Relaxed crystal structures

CaCeReH6 (F-43m), relaxed in r2SCAN:
{"group": "F-43m", "cell": {"a": 7.355}, "sites": [["Ca", "4a", 0, 0, 0], ["Ce", "4b", 0.5, 0.5, 0.5], ["Re", "4c", 0.25, 0.25, 0.25], ["H", "24g", 0.0088, 0.25, 0.25]]}

Ca7Ce8Re8CuH48 (R3m), relaxed in r2SCAN:
{"group": "R3m", "cell": {"a": 10.308, "c": 25.545}, "sites": [["Ca", "3a", 0, 0, 0], ["Ca", "9b", 0.1664, 0.8336, 0.3367], ["Ca", "9b", 0.1662, 0.8338, 0.8365], ["Ce", "3a", 0, 0, 0.253], ["Ce", "3a", 0, 0, 0.7527], ["Ce", "9b", 0.1594, 0.8406, 0.5838], ["Ce", "9b", 0.1671, 0.8329, 0.0872], ["Re", "3a", 0, 0, 0.128], ["Re", "3a", 0, 0, 0.6341], ["Re", "9b", 0.1655, 0.8345, 0.4605], ["Re", "9b", 0.1669, 0.8331, 0.9603], ["Cu", "3a", 0, 0, 0.4594], ["H", "9b", 0.0807, 0.9193, 0.1684], ["H", "9b", 0.0828, 0.9172, 0.6719], ["H", "9b", 0.0838, 0.9162, 0.4193], ["H", "9b", 0.0867, 0.9133, 0.9194], ["H", "9b", 0.247, 0.753, 0.0015], ["H", "9b", 0.2478, 0.7522, 0.4987], ["H", "9b", 0.2515, 0.7485, 0.2614], ["H", "9b", 0.2525, 0.7475, 0.7543], ["H", "18c", 0.0048, 0.2526, 0.0005], ["H", "18c", 0.0058, 0.2608, 0.5012], ["H", "18c", 0.0845, 0.4119, 0.4204], ["H", "18c", 0.0851, 0.4145, 0.9204]]}

CaCeReH6 (F-43m), relaxed in HSE06:
{"group": "F-43m", "cell": {"a": 7.347}, "sites": [["Ca", "4a", 0, 0, 0], ["Ce", "4b", 0.5, 0.5, 0.5], ["Re", "4c", 0.25, 0.25, 0.25], ["H", "24g", 0.0084, 0.25, 0.25]]}

Ca7Ce8Re8GaH48 (Imm2), relaxed in r2SCAN+U:
{"group": "Imm2", "cell": {"a": 10.276, "b": 10.495, "c": 14.753}, "sites": [["Ca", "2a", 0, 0, 0], ["Ca", "2a", 0, 0, 0.4981], ["Ca", "2b", 0, 0.5, 0.5071], ["Ca", "8e", 0.249, 0.2478, 0.2493], ["Ce", "2a", 0, 0, 0.2503], ["Ce", "2a", 0, 0, 0.7499], ["Ce", "2b", 0, 0.5, 0.2594], ["Ce", "2b", 0, 0.5, 0.7605], ["Ce", "8e", 0.2432, 0.2516, 0.9983], ["Re", "4c", 0.2494, 0, 0.1264], ["Re", "4c", 0.262, 0, 0.6225], ["Re", "4d", 0, 0.2405, 0.8708], ["Re", "4d", 0, 0.2486, 0.3776], ["Ga", "2b", 0, 0.5, 0.034], ["H", "4c", 0.2365, 0, 0.5047], ["H", "4c", 0.2492, 0, 0.006], ["H", "4c", 0.2503, 0, 0.2465], ["H", "4c", 0.2542, 0, 0.7425], ["H", "4d", 0, 0.2299, 0.9909], ["H", "4d", 0, 0.2441, 0.7508], ["H", "4d", 0, 0.2469, 0.4979], ["H", "4d", 0, 0.2491, 0.2574], ["H", "8e", 0.1215, 0.1288, 0.376], ["H", "8e", 0.1218, 0.3684, 0.3785], ["H", "8e", 0.1238, 0.1233, 0.8717], ["H", "8e", 0.1259, 0.3556, 0.8663], ["H", "8e", 0.1285, 0.1206, 0.1254], ["H", "8e", 0.13, 0.3789, 0.627], ["H", "8e", 0.1329, 0.3695, 0.1363], ["H", "8e", 0.1364, 0.1159, 0.6238]]}

Ca7Ce8Re8TlH48 (F-43m), relaxed in r2SCAN+U:
{"group": "F-43m", "cell": {"a": 14.733}, "sites": [["Ca", "4a", 0, 0, 0], ["Ca", "24g", 0.001, 0.25, 0.25], ["Ce", "4c", 0.25, 0.25, 0.25], ["Ce", "4d", 0.75, 0.75, 0.75], ["Ce", "24f", 0.2524, 0, 0], ["Re", "16e", 0.125, 0.125, 0.125], ["Re", "16e", 0.6266, 0.6266, 0.6266], ["Tl", "4b", 0.5, 0.5, 0.5], ["H", "48h", 0.1253, 0.1253, 0.0045], ["H", "48h", 0.125, 0.125, 0.2453], ["H", "48h", 0.1265, 0.1265, 0.7467], ["H", "48h", 0.1359, 0.1359, 0.5073]]}

Ca7Ce8Re8CdH48 (F-43m), relaxed in r2SCAN+U:
{"group": "F-43m", "cell": {"a": 14.691}, "sites": [["Ca", "4a", 0, 0, 0], ["Ca", "24g", 0.0009, 0.25, 0.25], ["Ce", "4c", 0.25, 0.25, 0.25], ["Ce", "4d", 0.75, 0.75, 0.75], ["Ce", "24f", 0.2531, 0, 0], ["Re", "16e", 0.1252, 0.1252, 0.1252], ["Re", "16e", 0.6251, 0.6251, 0.6251], ["Cd", "4b", 0.5, 0.5, 0.5], ["H", "48h", 0.1253, 0.1253, 0.0045], ["H", "48h", 0.125, 0.125, 0.2459], ["H", "48h", 0.1263, 0.1263, 0.7457], ["H", "48h", 0.132, 0.132, 0.5055]]}

Ca7Ce8CrRe8H48 (F-43m), relaxed in r2SCAN:
{"group": "F-43m", "cell": {"a": 14.628}, "sites": [["Ca", "4a", 0, 0, 0], ["Ca", "24g", 0, 0.25, 0.25], ["Ce", "4c", 0.25, 0.25, 0.25], ["Ce", "4d", 0.75, 0.75, 0.75], ["Ce", "24f", 0.2548, 0, 0], ["Cr", "4b", 0.5, 0.5, 0.5], ["Re", "16e", 0.1252, 0.1252, 0.1252], ["Re", "16e", 0.6254, 0.6254, 0.6254], ["H", "48h", 0.1254, 0.1254, 0.004], ["H", "48h", 0.1249, 0.1249, 0.2465], ["H", "48h", 0.1259, 0.1259, 0.7464], ["H", "48h", 0.1272, 0.1272, 0.5044]]}

Ca7Ce8Re8AgH48 (F-43m), relaxed in r2SCAN:
{"group": "F-43m", "cell": {"a": 14.63}, "sites": [["Ca", "4a", 0, 0, 0], ["Ca", "24g", 0.0002, 0.25, 0.25], ["Ce", "4c", 0.25, 0.25, 0.25], ["Ce", "4d", 0.75, 0.75, 0.75], ["Ce", "24f", 0.2563, 0, 0], ["Re", "16e", 0.3733, 0.3733, 0.3733], ["Re", "16e", 0.8746, 0.8746, 0.8746], ["Ag", "4b", 0.5, 0.5, 0.5], ["H", "48h", 0.1249, 0.1249, 0.7534], ["H", "48h", 0.1263, 0.1263, 0.2525], ["H", "48h", 0.1256, 0.1256, 0.9958], ["H", "48h", 0.1309, 0.1309, 0.4941]]}

SrCa7Ce8Re8H48 (F-43m), relaxed in r2SCAN:
{"group": "F-43m", "cell": {"a": 14.755}, "sites": [["Sr", "4a", 0, 0, 0], ["Ca", "4b", 0.5, 0.5, 0.5], ["Ca", "24g", 0.0006, 0.25, 0.25], ["Ce", "4c", 0.25, 0.25, 0.25], ["Ce", "4d", 0.75, 0.75, 0.75], ["Ce", "24f", 0.2511, 0, 0], ["Re", "16e", 0.1265, 0.1265, 0.1265], ["Re", "16e", 0.6248, 0.6248, 0.6248], ["H", "48h", 0.1251, 0.1251, 0.2466], ["H", "48h", 0.1248, 0.1248, 0.5046], ["H", "48h", 0.125, 0.125, 0.7451], ["H", "48h", 0.1276, 0.1276, 0.0059]]}

Ca7Ce8Re8InH48 (F-43m), relaxed in r2SCAN:
{"group": "F-43m", "cell": {"a": 14.696}, "sites": [["Ca", "4a", 0, 0, 0], ["Ca", "24g", 0.0013, 0.25, 0.25], ["Ce", "4c", 0.25, 0.25, 0.25], ["Ce", "4d", 0.75, 0.75, 0.75], ["Ce", "24f", 0.2523, 0, 0], ["Re", "16e", 0.1251, 0.1251, 0.1251], ["Re", "16e", 0.6251, 0.6251, 0.6251], ["In", "4b", 0.5, 0.5, 0.5], ["H", "48h", 0.1253, 0.1253, 0.0043], ["H", "48h", 0.1251, 0.1251, 0.2458], ["H", "48h", 0.126, 0.126, 0.7457], ["H", "48h", 0.1347, 0.1347, 0.5057]]}
